Relaxed structures from a DFT study of one HF molecule in hydrogenated amorphous silicon nitride (SiN:H) with 20% H (modelled as Si44N62H26)

They can include metastable forms, forms that only their symmetry keeps from distorting, and reference structures, such as a clean host or a free molecule. Many lattices were held, and may come from another functional. Learned potentials proposed many of the starting structures, and made any amorphous part.

A cell of the film with one added HF (1 F, 27 H, 62 N and 44 Si atoms), relaxed in r2SCAN+rVV10:
134
Lattice="11.0568 -0.1076 -0.2274 -0.1073 10.9765 0.3192 -0.229 0.3193 11.3428" pbc="T T T"
Si 3.014 9.116 0.35
H 2.922 6.769 0.483
N 1.807 1.24 0.56
N 5.536 1.531 0.77
N 3.56 7.51 0.791
N 4.338 10.082 0.795
N 8.611 0.909 1.037
Si 4.713 3.015 0.986
N 6.073 4.122 1.024
N 8.861 4.021 1.065
H 1.267 4.484 1.244
Si 0.706 10.873 1.213
N 0.754 3.622 1.44
N 1.772 9.536 1.478
Si 6.955 0.977 1.587
Si 1.906 2.384 1.815
Si 10.329 3.942 1.949
H 10.099 8.842 1.875
N 10.957 0.168 2.143
N 3.395 3.217 2.055
Si 7.439 3.735 2.077
N 10.716 8.069 2.107
H 6.579 6.465 2.305
N 6.553 10.357 2.341
H 5.068 5.256 2.375
Si 9.534 1.071 2.521
Si 3.841 7.188 2.518
H 7.298 9.702 2.54
Si 4.897 10.012 2.469
N 7.052 2.152 2.845
N 10.653 5.385 2.783
Si 1.263 8.609 2.808
N 4.268 5.584 2.926
N 9.913 2.701 3.091
N 2.261 7.272 3.105
N 4.449 0.245 3.242
Si 10.135 6.953 3.208
N 4.87 8.427 3.22
N 1.951 1.514 3.317
Si 3.43 4.202 3.508
N 7.833 4.604 3.514
Si 7.229 6.191 3.6
N 8.546 7.312 3.681
Si 0.927 0.221 3.77
N 8.763 0.385 3.941
Si 3.482 1.413 4.055
H 2.223 7.016 4.087
Si 9.105 3.62 4.341
N 1.263 9.529 4.286
H 5.016 11.028 4.325
Si 7.384 1.436 4.428
N 1.951 4.539 4.397
N 4.233 3.003 4.526
Si 0.444 5.354 4.517
Si 5.629 8.254 4.834
N 6.128 6.609 4.931
N 0.231 7.046 4.887
H 1.938 3.853 5.165
N 10.271 4.487 5.256
Si 8.532 7.975 5.282
N 0.306 0.465 5.398
N 8.17 2.628 5.361
N 7.131 9.007 5.393
N 6.153 0.623 5.54
N 9.899 8.986 5.504
Si 9.633 10.693 5.547
N 3.134 0.664 5.575
Si 0.501 8.605 5.618
H 3.599 8.943 5.768
N 4.578 8.84 6.044
Si 4.703 3.723 6.065
H 3.804 4.875 6.132
N 8.413 6.523 6.27
Si 4.583 0.901 6.519
N 6.283 4.364 6.455
Si 6.731 6.064 6.499
Si 9.652 5.366 6.606
Si 7.027 10.28 6.555
Si 1.601 10.983 6.689
Si 7.574 3.29 6.82
N 8.624 10.867 6.919
F 1.466 3.294 7.051
N 1.428 9.201 7.099
N 4.46 2.464 7.252
H 1.573 2.369 7.394
N 8.756 4.269 7.565
H 0.748 5.493 7.658
N -0.088 6.076 7.725
Si 4.742 9.193 7.745
N 7.357 1.94 7.833
N 1.636 0.848 7.905
Si 8.802 0.955 7.92
H 10.063 1.734 7.883
H 3.913 5.53 7.851
N 6.219 6.797 8.029
N 6.417 9.718 8.052
N 4.036 10.723 8.055
H 9.351 3.738 8.196
H 0.726 0.781 8.367
N 3.704 8.037 8.533
H 9.234 8.332 8.617
Si 4.575 6.556 8.653
Si 2.012 8.558 8.738
Si 2.953 0.226 8.873
Si 4.121 2.887 8.915
H 3.026 3.859 8.991
N 9.074 7.401 9.008
Si 10.534 6.486 9.075
Si 6.807 2.254 9.421
Si 7.408 7.115 9.377
N 5.609 3.481 9.586
N 0.896 7.55 9.652
Si 6.985 10.202 9.665
N 3.624 1.454 9.834
N 8.549 11.121 9.774
N 6.232 0.612 9.993
N 2.316 9.796 10.023
N 8.204 2.871 10.207
N 10.171 5.173 10.169
N 7.399 5.619 10.282
N 4.672 6.025 10.275
N 6.896 8.579 10.299
H -0.09 4.688 10.641
Si 5.88 4.89 10.646
H 0.814 7.983 10.576
Si 8.652 4.514 10.7
Si 8.952 1.4 10.759
H 10.38 1.736 10.756
Si 4.799 0.761 10.923
H 2.002 1.747 10.995
H 4.439 6.739 10.979
H 3.753 3.636 11.094
H 7.014 8.446 11.306
H 10.606 10.62 11.282

A cell of the film with one added HF (1 F, 27 H, 62 N and 44 Si atoms), relaxed in r2SCAN+rVV10:
134
Lattice="11.0568 -0.1076 -0.2274 -0.1073 10.9765 0.3192 -0.229 0.3193 11.3428" pbc="T T T"
H 2.65 1.009 0.032
Si 3.018 9.117 0.355
N 1.757 1.289 0.451
H 2.9 6.77 0.505
H 0.967 4.07 0.645
N 5.534 1.531 0.774
N 3.538 7.512 0.811
N 4.345 10.085 0.802
Si 4.709 3.017 0.974
N 6.061 4.127 1.031
N 8.587 0.92 1.06
N 8.84 4.047 1.077
Si 0.657 10.873 1.212
N 0.654 3.493 1.426
N 1.793 9.6 1.502
Si 6.94 0.986 1.613
Si 1.885 2.378 1.829
H 10.11 8.833 1.849
N 3.377 3.207 2.033
Si 10.307 3.947 1.957
N 10.947 0.191 2.146
Si 7.427 3.749 2.092
N 10.737 8.075 2.1
H 6.584 6.465 2.312
H 5.065 5.259 2.377
N 6.556 10.358 2.353
Si 9.52 1.089 2.534
Si 3.838 7.189 2.532
H 7.31 9.711 2.545
Si 4.905 10.002 2.475
N 10.646 5.391 2.787
Si 1.274 8.638 2.816
N 7.038 2.165 2.864
N 4.26 5.581 2.925
N 9.906 2.714 3.111
N 2.269 7.301 3.137
N 4.46 0.244 3.236
Si 10.144 6.966 3.207
N 4.879 8.421 3.225
N 1.96 1.5 3.306
Si 3.426 4.195 3.487
N 7.835 4.613 3.533
Si 7.237 6.201 3.609
N 8.554 7.325 3.682
Si 0.917 0.227 3.78
N 8.757 0.394 3.952
Si 3.493 1.401 4.054
H 2.237 7.086 4.129
N 1.253 9.544 4.294
H 5.028 11.032 4.322
Si 7.379 1.442 4.444
Si 9.105 3.626 4.359
N 1.936 4.518 4.375
N 4.229 3.003 4.512
Si 0.443 5.365 4.513
Si 5.633 8.258 4.844
N 6.132 6.613 4.936
N 0.234 7.054 4.896
H 1.888 3.755 5.057
N 10.296 4.477 5.276
Si 8.539 7.985 5.288
N 0.298 0.496 5.402
N 8.171 2.632 5.375
N 7.135 9.011 5.401
N 6.149 0.625 5.545
N 9.904 8.998 5.508
N 3.132 0.657 5.56
Si 0.508 8.619 5.636
Si 9.631 10.706 5.559
H 3.602 8.963 5.772
N 4.58 8.847 6.048
Si 4.708 3.716 6.059
H 3.79 4.857 6.131
N 8.419 6.525 6.27
Si 4.564 0.893 6.524
N 6.281 4.367 6.457
Si 6.735 6.067 6.504
Si 9.656 5.371 6.614
Si 7.026 10.285 6.563
Si 1.585 11.033 6.722
Si 7.572 3.292 6.831
N 8.621 10.872 6.928
N 1.434 9.213 7.099
N 4.462 2.462 7.245
N 8.755 4.276 7.569
H 0.794 5.606 7.646
N -0.096 6.09 7.74
N 7.364 1.941 7.842
H 3.925 5.535 7.841
Si 4.737 9.199 7.753
N 1.665 0.826 7.924
Si 8.818 0.958 7.931
H 10.062 1.751 7.881
N 6.224 6.798 8.035
N 6.414 9.72 8.058
N 4.022 10.719 8.063
H 9.344 3.738 8.2
H 0.946 1.462 8.251
N 3.701 8.036 8.532
Si 4.575 6.561 8.652
H 9.248 8.37 8.73
Si 2.007 8.573 8.742
Si 2.93 0.235 8.886
Si 4.117 2.874 8.913
H 3.029 3.852 8.956
N 9.076 7.414 9.046
Si 10.53 6.493 9.096
Si 6.818 2.259 9.426
Si 7.406 7.115 9.388
N 5.611 3.476 9.589
N 0.894 7.558 9.655
Si 6.996 10.199 9.664
F 0.838 3 9.843
N 8.56 11.114 9.783
N 3.65 1.439 9.853
N 6.262 0.612 10.003
N 2.334 9.786 10.043
N 10.175 5.14 10.147
N 8.221 2.868 10.214
H -0.207 4.486 10.211
N 7.393 5.619 10.29
N 4.666 6.023 10.272
N 6.893 8.58 10.306
Si 5.875 4.89 10.647
H 0.835 7.972 10.588
H 1.087 2.409 10.676
Si 8.651 4.516 10.707
Si 8.929 1.383 10.783
Si 4.834 0.749 10.92
H 10.351 1.665 10.854
H 4.421 6.73 10.978
H 3.752 3.636 11.08
H 7.014 8.45 11.313
H 10.58 10.561 11.295

A cell of the film with one added HF (1 F, 27 H, 62 N and 44 Si atoms), relaxed in r2SCAN+rVV10:
134
Lattice="11.0568 -0.1076 -0.2274 -0.1073 10.9765 0.3192 -0.229 0.3193 11.3428" pbc="T T T"
Si 3.028 9.104 0.359
H 2.924 6.759 0.515
N 1.825 1.225 0.56
N 5.555 1.516 0.772
N 3.571 7.503 0.806
N 4.351 10.073 0.802
N 8.621 0.913 1.04
Si 4.721 2.987 1.003
N 6.07 4.11 1.026
H 1.232 4.358 0.994
N 8.856 4.034 1.073
Si 0.717 10.866 1.213
N 0.732 3.586 1.444
N 1.779 9.526 1.482
Si 6.969 0.968 1.595
Si 1.9 2.374 1.813
Si 10.335 3.943 1.948
H 10.11 8.841 1.876
N 10.967 0.165 2.144
N 3.399 3.196 2.055
Si 7.442 3.734 2.087
N 10.721 8.065 2.113
H 6.583 6.454 2.311
N 6.571 10.346 2.343
H 5.072 5.252 2.381
Si 9.547 1.071 2.523
Si 3.845 7.186 2.526
Si 4.913 10.004 2.47
H 7.315 9.699 2.569
N 7.055 2.15 2.849
N 10.639 5.384 2.796
Si 1.27 8.605 2.814
N 4.271 5.579 2.931
N 9.918 2.703 3.093
N 2.271 7.272 3.131
N 4.463 0.244 3.233
Si 10.134 6.956 3.213
N 4.881 8.422 3.227
N 1.951 1.515 3.321
Si 3.434 4.195 3.493
N 7.838 4.601 3.528
Si 7.232 6.188 3.609
N 8.544 7.314 3.685
Si 0.932 0.218 3.776
N 8.768 0.383 3.942
Si 3.489 1.405 4.044
H 2.25 7.051 4.121
Si 9.118 3.615 4.346
N 1.263 9.528 4.289
H 5.024 11.028 4.322
Si 7.39 1.432 4.431
N 1.948 4.523 4.388
N 4.237 3.001 4.518
Si 0.448 5.36 4.514
Si 5.63 8.252 4.84
N 6.125 6.605 4.937
N 0.231 7.045 4.898
H 1.884 3.741 5.048
N 10.3 4.466 5.276
Si 8.536 7.976 5.286
N 0.304 0.476 5.4
N 8.181 2.623 5.366
N 7.132 9.002 5.399
N 6.156 0.619 5.54
N 9.903 8.986 5.507
N 3.139 0.651 5.556
Si 0.509 8.611 5.627
Si 9.637 10.694 5.551
H 3.6 8.957 5.764
N 4.576 8.837 6.046
Si 4.712 3.711 6.056
H 3.801 4.856 6.144
N 8.411 6.515 6.268
Si 4.571 0.887 6.511
N 6.286 4.358 6.453
Si 6.732 6.055 6.498
Si 9.655 5.364 6.609
Si 7.026 10.277 6.557
Si 1.597 11.017 6.709
Si 7.579 3.284 6.821
N 8.623 10.863 6.922
N 1.437 9.206 7.09
N 4.463 2.454 7.237
N 8.754 4.272 7.568
H 0.797 5.646 7.638
N -0.108 6.1 7.736
Si 4.731 9.197 7.746
N 7.361 1.937 7.835
N 1.665 0.827 7.913
Si 8.802 0.946 7.925
H 10.059 1.734 7.892
H 3.887 5.505 7.876
N 6.203 6.782 8.038
N 6.412 9.71 8.053
N 4.026 10.72 8.057
H 9.332 3.753 8.224
H 0.767 1.093 8.31
N 3.692 8.03 8.529
Si 4.559 6.557 8.629
H 9.204 8.351 8.634
Si 1.989 8.583 8.736
Si 2.933 0.224 8.88
Si 4.101 2.854 8.894
H 2.99 3.815 8.938
N 9.042 7.413 9.007
Si 10.512 6.517 9.084
Si 6.799 2.249 9.419
Si 7.39 7.12 9.382
N 5.588 3.474 9.568
N 0.838 7.622 9.628
Si 6.974 10.202 9.665
N 3.627 1.444 9.841
N 8.541 11.117 9.779
N 6.226 0.611 9.987
N 2.344 9.783 10.039
N 8.185 2.879 10.216
N 10.143 5.194 10.167
N 7.362 5.626 10.292
N 4.596 5.988 10.287
N 6.861 8.575 10.305
H -0.106 4.711 10.596
Si 5.865 4.854 10.646
H 3.18 5.526 10.625
H 0.825 7.981 10.585
H 10.379 1.74 10.734
Si 8.634 4.525 10.71
Si 8.951 1.405 10.759
Si 4.801 0.751 10.927
F 2.219 5.387 10.936
H 2.03 1.728 10.999
H 4.549 6.785 10.953
H 3.784 3.581 11.098
H 6.992 8.447 11.311
H 10.609 10.619 11.286

A cell of the film with one added HF (1 F, 27 H, 62 N and 44 Si atoms), relaxed in r2SCAN+rVV10:
134
Lattice="11.0568 -0.1076 -0.2274 -0.1073 10.9765 0.3192 -0.229 0.3193 11.3428" pbc="T T T"
Si 3.02 9.115 0.362
H 2.942 6.769 0.491
N 1.799 1.249 0.572
N 5.523 1.546 0.785
N 3.568 7.515 0.813
N 4.33 10.095 0.815
Si 4.711 3.034 0.993
N 6.074 4.134 1.035
N 8.602 0.929 1.057
N 8.861 4.037 1.081
Si 0.693 10.882 1.218
H 1.269 4.506 1.266
N 0.754 3.642 1.45
N 1.764 9.542 1.476
Si 6.946 0.995 1.603
Si 1.902 2.398 1.821
H 10.106 8.836 1.855
Si 10.328 3.954 1.96
N 3.392 3.232 2.06
Si 7.44 3.749 2.094
N 10.722 8.073 2.118
N 10.956 0.181 2.155
H 6.59 6.473 2.321
H 5.08 5.273 2.397
N 6.553 10.373 2.355
Si 9.531 1.08 2.535
Si 3.847 7.201 2.536
H 7.303 9.719 2.539
Si 4.899 10.02 2.481
N 10.644 5.396 2.803
Si 1.267 8.623 2.813
N 7.047 2.168 2.863
N 4.276 5.598 2.946
N 9.919 2.712 3.104
N 2.268 7.286 3.13
Si 10.135 6.969 3.222
N 4.879 8.436 3.233
N 4.451 0.253 3.251
N 1.951 1.533 3.327
Si 3.442 4.213 3.509
N 7.847 4.619 3.532
Si 7.24 6.205 3.618
N 8.55 7.332 3.698
Si 0.925 0.235 3.777
N 8.768 0.398 3.959
Si 3.488 1.423 4.055
H 2.242 7.069 4.122
N 1.263 9.545 4.29
H 5.014 11.037 4.339
Si 7.39 1.448 4.445
Si 9.117 3.629 4.356
N 1.949 4.538 4.393
N 4.238 3.015 4.529
Si 0.449 5.373 4.524
Si 5.641 8.266 4.846
N 6.136 6.62 4.945
N 0.236 7.057 4.904
H 1.876 3.743 5.035
N 10.307 4.475 5.285
Si 8.543 7.993 5.302
N 0.317 0.482 5.412
N 8.178 2.643 5.375
N 7.139 9.021 5.41
N 6.148 0.638 5.55
N 9.912 9.001 5.526
N 3.136 0.686 5.577
Si 0.515 8.62 5.632
Si 9.639 10.709 5.574
H 3.601 8.929 5.789
N 4.588 8.854 6.048
Si 4.712 3.733 6.068
H 3.798 4.877 6.138
N 8.425 6.527 6.274
Si 4.583 0.906 6.525
N 6.286 4.373 6.466
Si 6.743 6.074 6.512
Si 9.662 5.375 6.619
Si 7.029 10.298 6.57
Si 1.62 10.977 6.685
Si 7.579 3.298 6.836
N 8.611 10.901 6.924
N 1.495 9.187 7.074
N 4.436 2.476 7.253
N 8.759 4.284 7.577
H 0.816 5.661 7.62
N -0.093 6.1 7.742
Si 4.753 9.197 7.75
N 7.354 1.953 7.846
H 1.315 1.705 7.946
H 10.052 1.749 7.931
H 3.955 5.518 7.865
N 1.574 0.72 7.957
Si 8.805 0.953 7.953
N 6.24 6.808 8.042
N 6.419 9.73 8.065
N 4.04 10.724 8.059
H 9.331 3.764 8.237
N 3.72 8.028 8.523
Si 4.598 6.56 8.662
Si 2.03 8.543 8.745
H 9.296 8.389 8.765
F 10.693 10.019 8.797
H 0.318 10.826 8.808
Si 4.108 2.893 8.917
H 2.981 3.845 8.955
Si 10.546 6.499 9.103
N 9.094 7.426 9.051
Si 2.853 11.187 9.206
Si 6.792 2.257 9.431
Si 7.426 7.138 9.394
N 8.588 0.193 9.5
N 5.59 3.493 9.591
N 0.948 7.506 9.671
Si 6.959 10.223 9.686
N 3.591 1.469 9.837
N 6.18 0.626 9.993
N 2.368 9.769 10.032
N 8.174 2.893 10.232
N 10.17 5.169 10.177
N 7.398 5.635 10.293
N 4.67 6.033 10.286
N 6.889 8.594 10.313
H 0.845 7.981 10.572
Si 8.645 4.527 10.715
H -0.095 4.688 10.667
Si 5.881 4.901 10.654
Si 8.932 1.421 10.776
H 10.36 1.761 10.763
Si 4.77 0.778 10.941
H 1.964 1.766 10.996
H 4.454 6.757 10.985
H 3.747 3.654 11.102
H 7.007 8.461 11.32
H 10.578 10.641 11.299

A cell of the film with one added HF (1 F, 27 H, 62 N and 44 Si atoms), relaxed in r2SCAN+rVV10:
134
Lattice="11.0568 -0.1076 -0.2274 -0.1073 10.9765 0.3192 -0.229 0.3193 11.3428" pbc="T T T"
Si 2.996 9.105 0.365
N 1.798 1.2 0.534
H 2.88 6.751 0.496
N 5.525 1.5 0.784
N 3.525 7.487 0.801
N 4.339 10.046 0.799
Si 4.699 2.981 0.985
N 6.062 4.088 1.039
H 1.192 4.355 1.034
N 8.588 0.876 1.059
N 8.847 3.993 1.082
Si 0.682 10.842 1.231
N 0.721 3.546 1.439
N 1.776 9.53 1.521
Si 6.937 0.946 1.608
Si 1.893 2.331 1.813
H 10.105 8.803 1.888
N 3.377 3.176 2.05
Si 10.32 3.901 1.957
Si 7.429 3.703 2.095
N 10.721 8.029 2.12
N 10.927 0.104 2.171
H 6.578 6.42 2.32
H 5.062 5.223 2.375
N 6.544 10.324 2.362
Si 9.517 1.03 2.537
Si 3.827 7.154 2.523
H 7.295 9.669 2.539
Si 4.892 9.968 2.474
N 10.638 5.345 2.801
Si 1.262 8.578 2.831
N 7.037 2.122 2.865
N 4.257 5.548 2.923
N 9.911 2.662 3.105
N 2.257 7.238 3.136
Si 10.129 6.918 3.219
N 4.865 8.384 3.226
N 4.444 0.198 3.251
N 1.948 1.451 3.304
Si 3.425 4.162 3.492
N 7.836 4.567 3.537
Si 7.227 6.152 3.617
N 8.541 7.278 3.693
Si 0.911 0.174 3.783
N 8.745 0.35 3.958
Si 3.477 1.363 4.056
H 2.24 7.014 4.126
N 1.258 9.489 4.315
H 5.018 10.987 4.331
Si 7.373 1.402 4.444
Si 9.107 3.577 4.359
N 1.938 4.488 4.389
N 4.22 2.965 4.521
Si 0.438 5.323 4.525
Si 5.619 8.213 4.843
N 6.12 6.568 4.942
N 0.225 7.009 4.912
H 1.882 3.708 5.05
N 10.295 4.428 5.287
Si 8.524 7.939 5.295
N 0.29 0.443 5.407
N 8.167 2.59 5.378
N 7.119 8.965 5.404
N 9.889 8.954 5.516
N 3.114 0.635 5.581
N 6.14 0.584 5.551
Si 0.488 8.576 5.642
Si 9.616 10.663 5.563
H 3.593 8.926 5.775
Si 4.702 3.686 6.058
H 3.795 4.835 6.131
N 4.569 8.8 6.055
N 8.409 6.48 6.278
Si 4.573 0.856 6.525
N 6.277 4.325 6.465
Si 6.725 6.026 6.512
Si 9.649 5.327 6.622
Si 7.014 10.237 6.567
Si 1.568 10.967 6.72
Si 7.569 3.25 6.838
N 8.604 10.821 6.93
N 1.403 9.199 7.14
N 4.429 2.433 7.245
H 2.018 1.793 7.575
N 8.755 4.229 7.58
H 0.78 5.566 7.66
N -0.105 6.063 7.744
H 10.024 1.705 7.825
N 7.339 1.9 7.845
Si 4.737 9.155 7.759
N 1.656 0.889 7.917
Si 8.794 0.915 7.926
H 3.912 5.504 7.853
N 6.213 6.761 8.043
N 6.413 9.674 8.067
N 4.04 10.682 8.068
H 9.355 3.688 8.2
N 3.691 8.004 8.546
Si 4.568 6.526 8.665
H 9.232 8.332 8.699
H 0.797 1.95 8.819
Si 2.002 8.54 8.763
Si 4.137 2.856 8.925
H 3.035 3.827 8.957
N 9.065 7.382 9.039
Si 10.521 6.465 9.1
Si 2.846 11.184 9.207
F 0.637 2.786 9.32
Si 6.813 2.217 9.438
Si 7.398 7.085 9.397
N 5.62 3.454 9.594
N 0.889 7.524 9.67
Si 6.98 10.17 9.681
N 3.651 1.429 9.824
N 8.546 11.087 9.786
N 6.239 0.579 10.021
N 2.301 9.782 10.032
N 8.214 2.835 10.217
N 10.167 5.134 10.174
N 7.394 5.59 10.303
N 4.665 5.992 10.285
N 6.882 8.546 10.317
H -0.152 4.533 10.397
H 0.817 7.942 10.601
Si 8.648 4.48 10.714
Si 5.876 4.861 10.662
Si 8.938 1.355 10.783
H 10.359 1.667 10.845
Si 4.792 0.733 10.932
H 1.415 1.972 10.976
H 4.411 6.698 10.99
H 3.753 3.617 11.089
H 6.989 8.413 11.324
H 10.604 10.557 11.299

A cell of the film with one added HF (1 F, 27 H, 62 N and 44 Si atoms), relaxed in r2SCAN+rVV10:
134
Lattice="10.9457 0.0126 0.1342 0.0137 10.8447 -0.291 0.1327 -0.2902 11.6509" pbc="T T T"
N 7.635 4.173 -0.004
Si 2.061 7.418 -0.016
N 9.905 9.221 0.041
Si 4.76 0.765 0.109
N 3.554 6.46 0.222
N 4.496 4.036 0.283
N 9.442 6.462 0.334
N 6.51 6.574 0.41
N 0.962 3.13 0.499
H 1.942 2.803 0.561
Si 6.132 3.351 0.574
Si 7.947 5.672 0.812
H 7.996 0.018 0.995
Si 0.083 1.721 1.049
Si 10.164 7.882 1.118
N 5.036 8.719 1.223
N 1.186 0.368 1.293
N 0.967 7.537 1.307
Si 3.815 5.257 1.433
H 1.748 4.279 1.642
N 4.649 0.598 1.82
Si 5.867 7.344 1.825
H 3.212 2.664 1.992
N 2.408 4.808 2.248
Si 4.425 9.924 2.321
H 9.084 2.139 2.429
N 5.846 3.219 2.355
H 9.417 7.985 2.365
H 7.493 8.798 2.416
N 7.744 5.309 2.505
N 5.037 5.921 2.528
N 10.086 2.07 2.624
Si 4.422 2.152 2.606
N 2.79 9.495 2.635
Si 1.5 10.645 2.579
Si 1.599 8.17 2.814
N 6.948 8.108 2.945
H 8.583 5.02 3.006
N 0.407 9.389 3.081
Si 6.21 4.761 3.154
H 0.166 5.009 3.536
Si 1.642 5.138 3.723
N 1.269 1.183 3.854
N 5.206 10.118 3.871
N 1.944 6.887 3.964
Si 10.487 1.462 4.201
N 3.98 1.842 4.249
H 9.411 7.484 4.269
Si 6.25 8.835 4.341
N 9.321 0.147 4.467
Si 10.365 9.612 4.544
H 4.702 7.114 4.624
Si 2.347 2.117 4.891
N 2.037 3.879 4.929
N 6.244 4.685 4.907
H 1.966 7.249 4.92
Si 5.161 0.82 4.989
N 6.721 1.553 5
N 9.673 8.135 5.008
N 5.523 7.47 5.127
N 7.34 9.539 5.439
Si 7.931 0.335 5.52
H 8.867 4.296 5.476
Si 6.768 3.192 5.705
H 1.423 4.01 5.743
N 10.673 2.028 5.849
N 0.283 10.067 5.795
N 8.423 3.476 5.869
Si 6.345 6.188 5.928
H 3.079 9.651 5.941
Si 8.434 8.345 6.172
H 0.529 9.31 6.434
N 2.126 1.311 6.497
N 7.903 6.741 6.543
N 4.734 0.798 6.625
Si 0.487 0.781 6.711
Si 9.355 2.431 6.826
H 5.314 8.888 6.854
Si 3.236 0.077 6.964
H 9.941 5.233 7.005
N 8.431 0.933 7.071
N 6.081 3.191 7.335
H 3.13 6.137 7.303
N 5.59 5.922 7.446
N 8.916 9.069 7.621
F 1.349 8.292 7.706
Si 8.892 5.907 7.809
Si 5.257 1.814 7.94
H 2.166 7.677 7.907
N 5.193 8.734 7.852
H 9.866 3.074 8.027
H 1.048 5.249 8.061
N 3.119 6.626 8.207
Si 9.009 -0.142 8.347
Si 6.261 4.629 8.344
N 10.596 0.551 8.408
Si 4.823 7.17 8.393
H 7.792 2.394 8.509
H 8.671 8.53 8.452
N 3.352 -0.13 8.669
H 10.43 7.456 8.723
N 6.084 0.595 8.822
N 7.926 4.874 8.808
Si 5.012 10.14 8.806
N 4.102 2.425 9.123
Si 1.966 5.671 9.14
N 9.753 6.762 9.05
H 1.417 9.532 9.208
N 8 2.342 9.499
Si 2.944 1.26 9.607
N 1.36 1.938 9.612
N 8.37 10.572 9.744
N 5.338 4.736 9.767
Si 0.225 0.694 9.854
N 1.064 10.101 9.978
Si 7.161 0.987 10.085
Si 8.59 3.789 10.086
N 2.417 4.307 10.085
N 5.129 7.366 10.056
Si 4.053 3.732 10.225
N 10.359 4.191 10.253
N 1.113 6.573 10.356
Si 0.975 3.367 10.483
Si 10.404 5.962 10.46
N 5.276 9.936 10.515
Si 5.306 5.974 10.977
H 10.847 8.999 11.047
N 3.276 0.761 11.222
Si 4.629 8.54 11.212
N 2.903 8.697 11.298
Si 2.168 10.267 11.286
Si 9.16 10.374 11.299
N 10.215 0.945 11.459
N 6.237 1.521 11.463

A cell of the film with one added HF (1 F, 27 H, 62 N and 44 Si atoms), relaxed in r2SCAN+rVV10:
134
Lattice="10.9457 0.0126 0.1342 0.0137 10.8447 -0.291 0.1327 -0.2902 11.6509" pbc="T T T"
N 7.641 4.152 -0.001
Si 2.072 7.413 -0.035
N 9.913 9.196 0.019
Si 4.759 0.761 0.097
N 3.575 6.455 0.201
N 4.481 4.004 0.276
N 9.445 6.438 0.342
N 6.525 6.545 0.434
H 1.951 2.788 0.535
N 0.968 3.103 0.465
Si 6.123 3.345 0.57
Si 7.956 5.645 0.827
H 8.016 0.003 0.996
Si 0.1 1.696 1.03
Si 10.181 7.86 1.102
N 5.069 8.712 1.217
N 1.195 0.336 1.287
N 0.984 7.547 1.299
Si 3.817 5.245 1.413
H 1.746 4.264 1.603
N 4.649 0.59 1.806
Si 5.871 7.324 1.835
H 3.195 2.646 1.994
N 2.403 4.791 2.211
Si 4.445 9.914 2.306
H 9.102 2.142 2.416
N 5.838 3.209 2.352
H 9.446 8.003 2.354
H 7.51 8.759 2.437
N 7.749 5.28 2.518
N 5.031 5.904 2.525
N 10.1 2.032 2.612
Si 4.416 2.143 2.592
N 2.816 9.473 2.623
Si 1.527 10.618 2.573
Si 1.635 8.133 2.815
H 8.58 4.974 3.024
N 6.951 8.08 2.965
N 0.462 9.367 3.134
Si 6.202 4.75 3.157
H 0.175 4.984 3.514
Si 1.654 5.121 3.696
N 1.275 1.147 3.857
N 1.971 6.85 3.943
N 5.219 10.117 3.859
Si 10.498 1.437 4.193
N 3.983 1.82 4.233
H 9.387 7.464 4.269
Si 6.236 8.821 4.344
N 9.334 0.115 4.483
Si 10.356 9.575 4.525
H 4.627 7.154 4.715
Si 2.355 2.105 4.87
N 2.06 3.855 4.896
N 6.241 4.678 4.911
H 1.945 7.195 4.913
Si 5.172 0.818 4.975
N 6.733 1.551 4.987
N 9.632 8.128 5
N 5.505 7.47 5.14
N 7.32 9.538 5.449
Si 7.922 0.325 5.517
H 8.877 4.306 5.489
Si 6.78 3.192 5.702
N 10.677 1.988 5.848
N 8.442 3.462 5.841
H 1.584 4.058 5.782
Si 6.314 6.18 5.941
H 3.157 9.66 5.9
N 0.304 9.953 5.882
H 1.123 8.939 6.147
Si 8.395 8.334 6.17
N 2.132 1.268 6.468
F 1.547 7.975 6.497
N 4.752 0.818 6.614
N 7.886 6.738 6.552
Si 0.505 0.771 6.718
H 10.63 9.56 6.743
Si 9.36 2.425 6.817
H 5.299 8.863 6.845
Si 3.274 0.069 6.949
H 9.932 5.234 7.002
N 8.428 0.928 7.059
N 6.108 3.188 7.34
N 5.584 5.918 7.459
H 2.639 7.211 7.604
N 8.972 9.095 7.58
Si 8.882 5.896 7.811
N 5.214 8.724 7.848
Si 5.27 1.819 7.937
H 9.877 3.069 8.013
H 1.049 5.328 8.05
Si 6.258 4.636 8.347
Si 8.967 -0.113 8.365
N 10.585 0.537 8.397
N 3.133 6.754 8.386
Si 4.8 7.167 8.412
H 8.899 8.505 8.416
H 7.746 2.431 8.518
N 3.361 -0.139 8.652
H 10.495 7.365 8.697
N 6.093 0.592 8.812
N 7.928 4.863 8.816
Si 5.028 10.125 8.794
N 9.75 6.76 9.049
N 4.111 2.423 9.116
Si 1.993 5.732 9.116
H 1.536 9.557 9.194
N 8.026 2.319 9.488
Si 2.957 1.255 9.592
N 1.368 1.925 9.581
N 8.358 10.558 9.746
Si 0.245 0.673 9.837
N 5.349 4.729 9.778
N 2.414 4.32 10.047
N 1.087 10.071 9.951
Si 7.156 0.985 10.088
Si 8.595 3.775 10.089
N 5.241 7.375 10.063
Si 4.045 3.742 10.213
N 10.358 4.174 10.244
Si 0.988 3.367 10.449
N 1.088 6.559 10.376
Si 10.406 5.941 10.467
N 5.285 9.939 10.505
Si 5.341 5.981 10.972
H 10.845 8.958 11.014
N 3.274 0.751 11.208
Si 4.667 8.527 11.201
N 2.934 8.686 11.291
Si 2.188 10.244 11.277
Si 9.169 10.349 11.291
N 10.235 0.908 11.439
N 6.237 1.516 11.459
